Relaxed structures from a DFT study of the reaction C6H6N* + H* → aniline at a full inhibitor layer of aniline (bound by aniline + OH* → C6H6N* + H2O; 4.2 per nm²) on Cu2O(100) with 5.6 bridging OH per nm² (a model of copper's native oxide)

They can include metastable forms and reference structures, such as a clean host or a free molecule. Learned potentials proposed many of the starting structures, and made any amorphous part.

A slab (C30Cu64H39N5O34), relaxed in r2SCAN+rVV10 with the first 56 atoms held:
172
Lattice="11.9648 0 0 0 11.9648 0 0 0 30" pbc="T T F"
H 2.984 0.804 6.008
H 8.967 0.816 6.012
H 5.975 3.802 6.002
H 11.955 3.81 6.005
H 2.991 6.791 6.003
H 8.97 6.787 6
H 5.982 9.79 6.003
H 11.963 9.783 6.015
O 5.976 2.989 6.521
O 11.957 2.994 6.521
O 2.989 5.976 6.522
O 8.971 5.975 6.521
O 5.98 8.975 6.521
O 11.962 8.967 6.53
O 2.984 11.954 6.526
O 8.966 11.963 6.525
Cu 1.565 0.014 7.71
Cu 4.402 0.014 7.711
Cu 7.549 0.019 7.712
Cu 10.384 0.017 7.71
Cu 1.411 3.013 7.706
Cu 4.558 3.011 7.706
Cu 7.394 3.013 7.707
Cu 10.54 3.014 7.707
Cu 1.57 6.001 7.707
Cu 4.406 5.999 7.709
Cu 7.552 5.999 7.706
Cu 10.388 6.001 7.708
Cu 1.416 8.988 7.714
Cu 4.563 8.997 7.707
Cu 7.397 8.995 7.708
Cu 10.542 8.988 7.713
O 5.975 0.001 8.656
O 2.984 2.989 8.651
O 8.967 2.991 8.653
O 5.98 5.982 8.652
O 11.962 5.983 8.652
O 2.992 8.972 8.655
O 8.968 8.971 8.656
O 11.957 11.963 8.655
Cu 2.983 1.487 9.713
Cu 5.978 1.505 9.71
Cu 8.969 1.488 9.714
Cu 11.959 1.503 9.708
Cu 2.985 4.491 9.708
Cu 5.98 4.481 9.716
Cu 8.97 4.493 9.71
Cu 11.96 4.482 9.714
Cu 2.989 7.469 9.715
Cu 5.978 7.486 9.708
Cu 8.969 7.469 9.718
Cu 11.961 7.485 9.71
Cu 2.986 10.476 9.71
Cu 5.977 10.463 9.717
Cu 8.969 10.476 9.71
Cu 11.958 10.46 9.715
O 0.033 2.992 10.8
O 6.017 2.996 10.797
O 2.979 5.977 10.799
O 9.047 5.979 10.815
O 5.972 8.973 10.781
O 11.891 8.97 10.756
O 2.903 11.953 10.78
O 8.992 11.957 10.774
Cu 4.41 0.089 11.818
Cu 7.453 0.107 11.785
Cu 4.518 5.912 11.827
Cu 4.463 8.987 11.848
Cu 1.411 0.03 11.853
Cu 10.489 0.072 11.86
Cu 1.535 2.971 11.88
Cu 4.529 2.978 11.886
Cu 10.524 3.02 11.915
Cu 7.538 3.05 11.853
Cu 1.525 5.902 11.943
Cu 10.559 5.887 11.899
Cu 7.522 5.955 11.861
Cu 1.389 8.91 11.871
Cu 7.465 8.885 11.861
Cu 10.406 8.893 11.86
O 5.928 0.21 12.819
O 6.008 5.963 12.919
O 2.932 8.802 12.855
O 11.947 0.087 12.984
O 3.037 2.9 12.957
O 9.011 3.071 12.966
O 8.924 8.726 12.958
O 0.057 5.907 13.051
Cu 11.852 7.783 13.493
Cu 11.832 10.191 13.473
Cu 6.122 10.517 13.592
Cu 9.046 1.357 13.715
Cu 2.79 1.255 13.793
Cu 3.248 7.217 13.773
Cu 5.932 7.629 13.762
Cu 9.308 10.36 13.779
Cu 6.335 1.679 13.876
Cu 6.234 4.406 13.913
Cu 3.085 4.505 13.887
Cu 2.572 10.293 13.857
Cu 0.169 1.618 13.992
Cu 0.165 4.313 13.998
Cu 9.271 4.584 13.995
Cu 9.419 7.287 14.005
O 9.157 11.845 14.687
N 6.301 9.119 14.847
O 2.477 11.779 14.928
N 3.45 5.895 15.109
H 7.3 9.131 15.062
N 6.581 3.034 15.165
N 0.481 2.957 15.277
N 9.667 5.92 15.272
H 1.009 6.956 15.278
H 4.069 2.215 15.363
H 7.566 3.125 15.415
H 4.426 5.733 15.364
H 1.479 3.065 15.462
H 10.649 5.775 15.509
H 7.146 6.742 15.515
H 3.884 8.393 15.734
H 3.085 11.69 15.677
H 10.113 1.725 15.815
C 5.591 9.668 15.955
C 1.439 6.704 16.25
C 4.497 2.496 16.326
C 2.709 6.117 16.295
C 4.313 9.222 16.288
C 5.819 2.947 16.358
H 7.154 11.074 16.427
C 11.777 2.895 16.532
C 8.918 6.012 16.478
C 7.605 6.487 16.467
C 10.556 2.231 16.67
C 6.166 10.71 16.701
C 3.608 9.808 17.336
H 2.747 1.968 17.439
C 0.757 7.016 17.415
H 11.75 7.495 17.352
C 3.761 2.35 17.49
C 3.262 5.82 17.543
C 6.38 3.277 17.595
H 7.4 3.647 17.64
H 1.349 3.981 17.574
H 4.236 5.343 17.596
C 6.906 6.676 17.65
H 5.903 7.088 17.616
H 2.619 9.436 17.581
C 0.41 3.447 17.669
H 10.497 5.257 17.725
C 9.493 5.664 17.701
C 5.457 11.293 17.738
C 9.956 2.114 17.916
H 9.021 1.571 17.999
C 4.172 10.853 18.059
H 5.898 0.152 18.288
C 4.326 2.67 18.721
C 2.573 6.133 18.709
C 1.321 6.735 18.657
C 5.637 3.134 18.761
C 11.777 3.311 18.916
C 8.783 5.839 18.883
C 7.494 6.36 18.87
H 3.622 11.32 18.867
C 10.563 2.647 19.05
H 3.752 2.556 19.633
H 0.789 6.984 19.567
H 6.095 3.396 19.709
H 3.028 5.901 19.666
H 0.301 3.741 19.784
H 9.253 5.563 19.821
H 6.951 6.513 19.794
H 10.099 2.537 20.023
